Relaxed point defects in HgBe3Te4 (I-42m)

Each is one defect in a periodic cell, named by the atoms that it adds and removes. Nearby atoms may have rearranged, and its site needn't be the most stable one. Unless it was free, the lattice is the bulk crystal's, which may come from another functional.

One interstitial H atom (Be18HHg6Te24, charge +1), loosely relaxed in r2SCAN+rVV10:
49
Lattice="2.936 -8.808 -5.8074 2.936 8.808 -5.8074 8.808 -2.936 5.8074" pbc="T T T"
Be 5.906 -2.904 -8.712
Te 4.545 -4.494 -7.392
Te 7.202 -1.278 -7.372
Te 4.552 1.371 -7.378
Be 5.901 -5.809 -5.891
Hg 2.945 -2.88 -5.8
Hg 8.824 -2.898 -5.812
Be 5.876 0.047 -5.821
Hg 2.938 2.99 -5.801
Hg 8.805 2.977 -5.758
H 3.572 -8.17 -4.762
Te 7.185 -4.516 -4.239
Te 13.028 -4.548 -4.193
Te 4.566 -1.276 -4.248
Te 10.415 -1.282 -4.233
Te 7.187 1.357 -4.234
Te 4.558 4.588 -4.238
Te 4.668 -7.038 -4.119
Be 8.817 -5.829 -2.907
Be 5.876 -2.884 -2.903
Be 11.733 -2.87 -2.894
Be 8.801 0.041 -2.904
Be 2.954 0.067 -2.944
Be 5.879 2.974 -2.908
Be 5.947 -8.799 -2.821
Be 2.901 -5.762 -2.828
Te 10.093 -10.031 -1.623
Te 10.137 -4.219 -1.577
Te 1.677 -1.613 -1.628
Te 7.487 -1.576 -1.577
Te 4.272 1.644 -1.583
Te 10.137 1.65 -1.577
Te 7.488 4.297 -1.579
Te 7.509 -7.424 -1.534
Te 4.28 -4.197 -1.538
Hg 11.36 5.527 -0.445
Be 8.801 -8.776 0.019
Be 2.937 -2.9 0.019
Be 8.81 -2.898 -0.024
Hg 5.885 0.032 -0.006
Be 8.788 2.948 -0.019
Te 10.143 -7.456 1.558
Te 7.5 -4.207 1.567
Te 4.25 -1.557 1.563
Te 10.132 -1.576 1.554
Te 7.479 1.65 1.566
Be 8.81 -5.859 2.871
Be 5.847 -2.894 2.868
Be 8.839 0.053 2.869

One interstitial H atom (Be18HHg6Te24, charge -1), loosely relaxed in r2SCAN+rVV10:
49
Lattice="2.936 -8.808 -5.8074 2.936 8.808 -5.8074 8.808 -2.936 5.8074" pbc="T T T"
Be 8.799 0.023 -8.608
Te 4.634 1.244 -7.45
Te 7.201 -1.314 -7.397
Te 4.518 -4.496 -7.125
Hg 3.036 2.827 -5.963
Hg 8.752 -2.86 -5.814
Be 11.716 -0.06 -5.803
Be 5.961 -0.02 -5.823
Hg 8.823 2.969 -5.751
Be 5.825 5.888 -5.793
Be 5.911 -5.885 -5.743
Te 12.989 -4.513 -4.29
Te 4.526 4.493 -4.264
Te 4.577 -7.2 -4.211
Te 7.21 -4.533 -4.176
Te 4.588 -1.279 -4.188
Te 10.398 -1.318 -4.183
Te 7.192 1.338 -4.209
Be 2.331 5.214 -3.411
Be 2.963 -5.864 -2.909
Be 5.871 -2.928 -2.855
Be 11.728 -2.948 -2.897
Be 2.944 0.014 -2.856
Be 8.796 0.017 -2.866
Be 5.833 2.923 -2.898
Be 11.716 2.943 -2.863
Be 8.801 -5.839 -2.83
Be 8.751 5.894 -2.828
Te 10.062 -10.122 -1.58
Te 7.391 4.279 -1.592
Te 7.482 -7.45 -1.511
Te 4.25 -4.246 -1.532
Te 10.133 -4.233 -1.507
Te 1.575 -1.583 -1.535
Te 7.462 -1.581 -1.513
Te 4.259 1.616 -1.521
Te 10.102 1.627 -1.527
Hg 11.677 -11.637 -0.02
Be 8.798 -2.898 0.039
Be 8.701 3.012 -0.043
Hg 5.855 -0.007 0.097
Hg 11.652 -5.783 0.174
Te 10.084 -7.511 1.62
Te 7.481 -4.214 1.624
Te 4.206 -1.61 1.614
Te 10.189 -1.601 1.575
H 10.335 1.404 1.595
Te 7.445 1.703 1.578
Be 9.48 0.601 2.413

One interstitial H atom (Be18HHg6Te24, atomic moments summing to 0.6 μB), loosely relaxed in r2SCAN+rVV10:
49
Lattice="2.936 -8.808 -5.8074 2.936 8.808 -5.8074 8.808 -2.936 5.8074" pbc="T T T"
Be 5.857 -2.914 -8.716
Te 4.536 -4.524 -7.371
Te 7.197 -1.284 -7.396
Te 4.559 1.365 -7.393
Be 5.906 -5.808 -5.833
Hg 2.947 -2.892 -5.793
Hg 8.828 -2.875 -5.812
Be 5.883 0.04 -5.835
H 3.649 -8.115 -4.872
Te 4.575 -1.272 -4.251
Te 12.992 -4.585 -4.202
Te 7.227 -4.483 -4.243
Te 10.441 -1.273 -4.237
Te 7.188 1.361 -4.245
Te 4.543 4.594 -4.243
Te 4.754 -6.949 -4.018
Be 8.817 -5.835 -2.901
Be 5.88 -2.886 -2.9
Be 11.74 -2.903 -2.908
Be 2.937 0.035 -2.93
Be 8.807 0.041 -2.913
Be 5.86 2.968 -2.911
Be 5.931 -8.765 -2.832
Be 2.937 -5.771 -2.837
Te 10.068 -10.077 -1.652
Te 1.636 -1.636 -1.661
Te 10.136 -4.224 -1.563
Te 7.482 -1.564 -1.571
Te 4.253 1.638 -1.574
Te 10.133 1.646 -1.581
Te 7.47 4.295 -1.589
Te 7.524 -7.435 -1.514
Te 4.273 -4.18 -1.518
Hg 11.514 5.678 -0.271
Be 8.839 -8.794 -0.006
Hg 5.869 -5.836 0.002
Be 2.901 -2.878 -0.01
Be 8.798 -2.906 -0.019
Hg 5.856 0.023 0.01
Hg 11.743 0.029 -0.001
Be 8.773 2.947 -0.024
Te 10.155 -7.481 1.553
Te 7.481 -4.218 1.557
Te 4.205 -1.562 1.556
Te 10.118 -1.586 1.565
Te 7.466 1.638 1.556
Be 5.826 -2.902 2.849
Be 8.806 -5.871 2.852
Be 8.802 0.032 2.887
